Relaxed surfaces of Cu2ZnHfTe4 (I-4)

Miller indices refer to the conventional cell with roughly a = 6.1 Å, c = 12.1 Å. A slab's termination, or an adsorbate's site, needn't be the most stable one. Unless it was free, the lattice is the bulk crystal's, which may come from another functional.

A (101) slab (6 Cu, 3 Hf, 12 Te and 3 Zn atoms), relaxed in r2SCAN with the first 11 atoms held:
24
Lattice="6.111 0 0 -3.0555 6.8459 0 0 0 30.8226" pbc="T T F"
Te -1.62 4.812 11.755
Cu 3.055 2.741 12.386
Te 4.544 0.694 12.969
Zn 0 5.482 13.753
Te 1.62 3.483 14.419
Hf 0 1.377 15.12
Te -1.488 6.094 15.868
Cu 3.055 4.118 16.487
Te 4.491 2.085 17.224
Cu 3.055 0.014 17.854
Te 1.488 4.812 18.437
Te -1.445 3.513 7.559
Te 1.732 6.217 8.772
Zn 3.603 1.653 8.952
Hf 0.081 4.212 9.633
Te 1.512 1.971 10.463
Cu 3 6.773 10.946
Zn -0.138 2.873 19.247
Te 1.527 0.805 19.834
Hf 3.062 5.491 20.621
Cu 0.103 5.365 20.688
Cu 3.72 0.982 21.092
Te -1.473 3.408 21.505
Te 1.538 6.129 22.733

A (110) slab (12 Cu, 6 Hf, 24 Te and 6 Zn atoms), relaxed in r2SCAN with the first 24 atoms held:
48
Lattice="8.6422 0 0 0 12.2524 0 0 0 27.9633" pbc="T T F"
Te 2.123 4.635 11.728
Te 6.444 10.761 11.728
Zn 0 0 11.821
Cu 4.321 0 11.821
Cu 0 6.126 11.821
Zn 4.321 6.126 11.821
Te 6.519 4.635 11.914
Te 2.198 10.761 11.914
Te 4.414 1.491 13.944
Te 0.093 7.617 13.944
Te 8.549 1.491 14.019
Hf 2.161 3.063 13.982
Cu 6.482 3.063 13.982
Te 4.228 7.617 14.019
Cu 2.161 9.189 13.982
Hf 6.482 9.189 13.982
Te 6.444 4.635 16.049
Te 2.123 10.761 16.049
Cu 0 0 16.142
Zn 4.321 0 16.142
Zn 0 6.126 16.142
Cu 4.321 6.126 16.142
Te 2.198 4.635 16.235
Te 6.519 10.761 16.235
Te 2.464 10.595 7.51
Te 8.23 4.561 7.725
Zn 1.367 6.027 9.198
Te 3.898 6.969 9.286
Te 0.146 1.214 9.596
Hf 6.781 3.061 9.594
Hf 2.102 9.069 9.62
Cu 3.263 11.719 9.59
Te 4.425 1.718 9.656
Cu 1.001 3.609 9.682
Te 8.228 7.905 9.675
Cu 8.638 9.222 11.817
Cu 0.004 3.096 16.146
Te 0.414 1.779 18.289
Hf 6.54 2.943 18.343
Te 4.217 7.844 18.307
Cu 7.641 9.735 18.281
Cu 5.379 5.593 18.373
Te 8.496 7.34 18.368
Hf 1.861 9.187 18.369
Te 4.744 0.843 18.678
Zn 7.275 12.153 18.765
Te 0.412 10.688 20.238
Te 6.178 4.469 20.453

A (123) slab (10 Cu, 5 Hf, 20 Te and 5 Zn atoms), relaxed in r2SCAN with the first 15 atoms held:
40
Lattice="7.4968 0 0 -2.4907 13.4357 0 0 0 26.149" pbc="T T F"
Te -0.048 4.777 11.015
Hf 1.258 7.182 11.267
Te 3.734 2.843 11.637
Cu 5.006 5.097 11.835
Te -0.005 0.772 12.043
Cu 1.258 3.013 12.403
Te 1.351 11.997 12.646
Zn 5.006 0.928 12.971
Te 4.958 9.875 13.286
Hf -1.233 12.279 13.539
Te 1.243 7.94 13.909
Cu 2.516 10.194 14.106
Te 5.001 5.869 14.314
Cu -1.233 8.11 14.674
Te 1.351 3.659 14.917
Te 2.538 4.026 7.561
Te 6.273 1.608 7.878
Zn 0.336 3.39 8.736
Te -0.056 13.14 8.741
Hf 3.773 2.004 8.955
Te 3.704 11.184 9.125
Cu 4.961 13.357 9.516
Te 0.108 9.127 9.811
Cu 2.631 4.714 10.032
Cu 1.378 11.44 10.067
Zn 5.086 9.506 10.35
Te 3.823 6.987 10.462
Zn 2.475 5.875 15.345
Cu 2.509 1.516 15.499
Te 5.007 1.518 15.599
Cu 3.78 12.777 15.794
Hf 6.284 3.953 15.93
Hf 3.744 8.41 15.855
Te -1.254 12.939 16.243
Zn 0.029 10.664 16.424
Te 2.57 10.809 16.742
Te -1.336 8.685 17.286
Cu 0.019 6.522 17.567
Te 2.55 6.832 17.763
Te 6.319 4.523 18.485

A (112) slab (6 Cu, 3 Hf, 12 Te and 3 Zn atoms), relaxed in r2SCAN with the first 8 atoms held:
24
Lattice="7.4968 0 0 0 8.6422 0 0 0 22.9987" pbc="T T F"
Zn 5.006 0 11.031
Hf 1.258 2.161 11.031
Cu 5.006 4.321 11.031
Cu 1.258 6.482 11.031
Te 6.278 6.444 11.815
Te 2.564 4.414 11.907
Te 6.171 2.198 11.967
Te 2.521 8.549 11.968
Te 1.242 2.072 8.284
Te 4.892 4.312 8.335
Te 1.326 6.48 8.317
Te 4.928 8.501 8.361
Cu 3.756 2.082 8.712
Zn 7.439 4.345 8.718
Cu 7.442 8.572 8.704
Hf 3.709 6.388 9.859
Cu 2.558 0.104 14.626
Cu 6.219 2.169 14.622
Hf 6.249 6.492 14.689
Zn 2.659 4.28 15.06
Te 0.074 0.085 15.335
Te 0.044 4.242 15.447
Te 3.846 2.092 15.485
Te 3.685 6.617 15.579
